Relaxed surfaces of BeTe (P63mc)

Miller indices refer to the conventional cell with roughly a = 4.0 Å, c = 13.1 Å. A slab's termination, or an adsorbate's site, needn't be the most stable one. Unless it was free, the lattice is the bulk crystal's, which may come from another functional.

A (11-20) slab (24 Be and 24 Te atoms), relaxed in r2SCAN:
48
Lattice="6.9169 0 0 0 13.1104 0 0 0 24.2437" pbc="T T F"
Te 6.819 2.468 6.956
Te 2.333 5.699 7.035
Te 0.098 9.023 6.956
Te 4.584 12.254 7.035
Be 6.622 0.204 7.597
Be 1.93 3.452 7.645
Be 0.295 6.759 7.597
Be 4.987 10.007 7.645
Be 5.789 3.229 9.049
Be 1.128 9.785 9.049
Te 3.467 2.4 9.136
Te 5.738 5.694 9.129
Be 3.426 6.5 9.072
Te 3.45 8.955 9.136
Te 1.179 12.249 9.129
Be 3.49 13.055 9.072
Te 6.911 2.41 11.097
Be 2.307 3.227 11.149
Te 2.302 5.695 11.115
Be 6.908 6.517 11.139
Te 0.006 8.965 11.097
Be 4.61 9.782 11.149
Te 4.615 12.25 11.115
Be 0.009 13.072 11.139
Te 3.453 2.41 13.147
Be 5.765 3.227 13.094
Te 5.761 5.695 13.129
Be 3.449 6.517 13.105
Te 3.464 8.965 13.147
Be 1.152 9.782 13.094
Te 1.156 12.25 13.129
Be 3.468 13.072 13.105
Te 0.009 2.4 15.108
Te 2.279 5.694 15.114
Te 6.908 8.955 15.108
Te 4.637 12.249 15.114
Be 2.33 3.229 15.194
Be 6.885 6.5 15.172
Be 4.587 9.785 15.194
Be 0.032 13.055 15.172
Be 3.163 0.204 16.647
Be 5.388 3.452 16.598
Be 3.754 6.759 16.647
Be 1.528 10.007 16.598
Te 5.792 5.699 17.209
Te 1.125 12.254 17.209
Te 3.361 2.468 17.287
Te 3.556 9.023 17.287

A (21-30) slab (32 Be and 32 Te atoms), relaxed in r2SCAN:
64
Lattice="10.5657 0 0 0 13.1104 0 0 0 24.2817" pbc="T T F"
Te 0.731 12.267 7.034
Te 2.95 2.461 7.385
Te 3.159 9.028 7.42
Be 1.069 10.056 7.702
Te 5.316 5.689 7.916
Be 2.629 0.199 7.963
Be 3.222 6.77 8.08
Te 7.512 12.291 8.304
Be 4.815 3.429 8.434
Te 9.753 2.445 8.711
Be 9.774 0.016 8.8
Te 9.805 8.973 8.823
Be 7.687 10.087 8.95
Be 1.436 3.114 9.223
Te 1.502 5.646 9.285
Be 9.972 6.69 9.379
Be 3.747 9.788 9.686
Te 3.797 12.247 9.75
Be 6.007 6.486 10.119
Be 6.092 13.045 10.12
Te 6.064 2.387 10.175
Te 6.016 8.949 10.186
Be 8.388 3.166 10.538
Te 8.272 5.657 10.616
Te 10.562 12.256 11.03
Be 0.016 9.81 11.121
Te 2.263 2.399 11.461
Be 2.264 6.505 11.518
Te 2.272 8.954 11.486
Be 2.261 13.064 11.484
Be 4.536 3.217 11.903
Te 4.536 5.689 11.927
Be 6.785 9.772 12.378
Te 6.784 12.244 12.355
Te 9.048 2.399 12.796
Be 9.059 6.509 12.797
Te 9.058 8.954 12.82
Be 9.056 13.06 12.764
Be 0.738 3.255 13.161
Te 0.759 5.701 13.252
Be 2.932 9.722 13.744
Te 3.049 12.213 13.666
Te 5.305 2.394 14.096
Te 5.257 8.943 14.107
Be 5.229 6.489 14.162
Be 5.313 13.042 14.162
Te 7.523 5.692 14.531
Be 7.573 3.232 14.595
Be 1.348 0.135 14.902
Te 9.818 12.201 14.997
Be 9.885 9.669 15.059
Be 3.634 3.531 15.331
Te 1.515 2.418 15.459
Be 1.546 6.571 15.482
Te 1.567 9 15.571
Be 6.505 9.985 15.848
Te 3.808 5.736 15.977
Be 8.099 0.215 16.202
Be 8.691 6.754 16.319
Te 6.005 12.244 16.366
Be 10.251 3.501 16.579
Te 8.161 2.473 16.862
Te 8.37 9.016 16.896
Te 0.024 5.711 17.248

A (10-10) slab (12 Be and 12 Te atoms), relaxed in r2SCAN:
24
Lattice="3.9935 0 0 0 13.1104 0 0 0 24.6354" pbc="T T F"
Te 0 2.729 6.863
Be 0 4.881 7.622
Be 1.997 3.266 8.182
Te 1.997 6.022 8.206
Te 0 12.424 9.329
Be 0 10.243 10.035
Be 1.997 0.061 10.517
Te 1.997 2.541 10.509
Be 1.997 6.637 10.594
Te 1.997 9.104 10.658
Be 0 3.387 11.617
Te 0 5.849 11.733
Te 1.997 12.404 12.903
Be 1.997 9.942 13.018
Be 0 0.082 14.041
Te 0 2.549 13.977
Be 0 6.616 14.118
Te 0 9.096 14.126
Be 1.997 3.688 14.6
Te 1.997 5.869 15.306
Te 0 12.577 16.43
Be 0 9.821 16.454
Be 1.997 11.437 17.013
Te 1.997 9.284 17.772

A (11-21) slab (24 Be and 24 Te atoms), relaxed in r2SCAN with the first 18 atoms held:
48
Lattice="6.9169 0 0 3.4585 13.2616 0 0 0 25.7358" pbc="T T F"
Be 3.458 12.665 10.71
Te 6.917 1.821 11.078
Be 2.306 2.634 11.202
Te 2.306 5.069 11.573
Be 6.917 5.884 11.697
Te 6.917 8.301 12.065
Be 4.611 9.114 12.189
Te 4.611 11.55 12.56
Be 6.917 12.365 12.684
Te 3.458 1.52 13.052
Be 5.764 2.333 13.176
Te 5.764 4.769 13.547
Be 3.458 5.584 13.671
Te 3.458 8 14.039
Be 8.07 8.814 14.163
Te 8.07 11.249 14.534
Be 3.458 12.064 14.658
Te 6.917 1.219 15.026
Te 6.784 2.438 6.978
Te 2.361 5.707 7.551
Be 1.787 3.399 7.739
Te 7.014 8.979 7.983
Be 7.229 6.633 8.251
Te 4.527 12.132 8.558
Be 4.995 9.845 8.818
Te 3.448 2.162 9.079
Be 5.85 2.903 9.063
Be 6.562 13.086 9.195
Te 5.756 5.357 9.624
Be 3.453 6.166 9.66
Te 3.444 8.581 10.117
Be 8.046 9.423 10.141
Te 8.07 11.851 10.593
Be 2.365 1.953 15.208
Te 2.281 4.449 15.537
Be 6.872 5.216 15.668
Te 6.882 7.642 15.994
Be 4.64 8.559 16.054
Te 4.718 10.969 16.473
Be 5.396 2.019 16.684
Be 7.097 11.83 16.69
Be 3.797 5.27 17.127
Te 3.383 0.926 17.194
Te 5.803 4.179 17.622
Be 8.234 8.419 17.731
Be 3.242 9.938 17.922
Te 3.482 7.489 18.184
Te 8.044 10.57 18.632
